Relaxed point defects in Ac2Hf2O7 (Fd-3m)

Each is one defect in a periodic cell, named by the atoms that it adds and removes. Nearby atoms may have rearranged, and its site needn't be the most stable one. Unless it was free, the lattice is the bulk crystal's, which may come from another functional.

One interstitial He atom (Ac16HeHf16O56), relaxed in r2SCAN with the lattice free:
89
Lattice="0.0074 -0.0074 -10.9729 10.9729 -0.0074 -0.0074 0.0074 -10.9729 -0.0074" pbc="T T T"
Hf 5.508 -10.974 -10.972
Ac 2.753 -8.222 -10.953
Hf 8.254 -8.228 -10.972
Hf 0.027 -5.488 -10.969
Ac 5.502 -5.473 -10.953
Ac 8.26 -2.753 -10.976
Hf 2.769 -2.747 -10.969
Ac 0.026 -0.007 -10.968
O 9.627 -6.865 -10.142
O 4.138 -1.374 -10.134
O 1.39 -9.607 -9.59
O 4.686 -9.607 -9.591
O 9.084 -9.612 -9.621
O 6.887 -7.406 -9.591
O 1.402 -6.317 -9.602
O 3.597 -4.122 -9.602
O 6.887 -4.11 -9.59
O 10.17 -4.125 -9.606
O 1.398 -1.917 -9.598
O 6.885 -0.831 -9.614
O 9.63 -1.385 -9.076
O 4.144 -6.864 -9.044
Ac 10.982 -8.26 -8.217
Hf 5.52 -8.24 -8.221
Hf 2.769 -5.488 -8.228
Ac 8.26 -5.495 -8.234
Hf 0.027 -2.747 -8.227
Ac 5.532 -2.729 -8.209
Ac 2.768 -0.007 -8.226
Hf 8.259 -0.014 -8.246
O 6.896 -9.616 -7.387
O 1.398 -4.117 -7.398
O 9.681 -10.168 -6.916
O 1.934 -6.858 -6.855
O 4.138 -4.653 -6.855
O 9.63 -3.596 -6.866
O 0.868 -1.378 -6.858
O 7.441 -1.428 -6.909
O 4.148 -9.058 -6.844
O 6.338 -6.868 -6.844
O 9.612 -6.874 -6.847
O 4.146 -1.359 -6.84
O 1.413 -9.605 -6.311
O 6.885 -4.133 -6.311
Ac 5.478 -10.94 -5.455
Hf 2.764 -8.221 -5.482
Ac 8.22 -8.198 -5.455
Ac 0.026 -5.488 -5.487
Hf 5.501 -5.484 -5.482
Hf 8.259 -2.765 -5.495
Ac 2.768 -2.745 -5.487
Hf 0.038 -0.007 -5.487
He 8.132 -10.852 -5.367
O 9.674 -1.428 -4.676
O 4.125 -6.845 -4.646
O 3.589 -9.592 -4.107
O 10.152 -9.616 -4.131
O 6.816 -9.536 -4.051
O 1.383 -7.398 -4.115
O 6.872 -6.309 -4.107
O 1.382 -4.102 -4.115
O 4.678 -4.103 -4.115
O 9.076 -4.133 -4.12
O 6.889 -1.899 -4.124
O 1.406 -0.823 -4.113
O 9.608 -6.868 -3.573
O 4.14 -1.355 -3.565
Ac 10.974 -2.729 -2.767
Hf 2.764 -10.967 -2.736
Ac 8.22 -10.94 -2.713
Hf 0.014 -8.232 -2.748
Ac 5.473 -8.193 -2.708
Ac 2.745 -5.465 -2.729
Hf 8.247 -5.484 -2.736
Hf 5.512 -2.733 -2.748
O 1.383 -9.6 -1.913
O 6.88 -4.103 -1.913
O 4.125 -10.13 -1.36
O 9.608 -9.058 -1.383
O 0.836 -6.856 -1.372
O 7.411 -6.845 -1.36
O 9.619 -4.653 -1.373
O 4.137 -3.556 -1.372
O 1.926 -1.367 -1.365
O 6.33 -1.355 -1.375
O 9.605 -1.359 -1.382
O 4.098 -6.818 -1.333
O 6.872 -9.592 -0.824
O 1.394 -4.114 -0.824
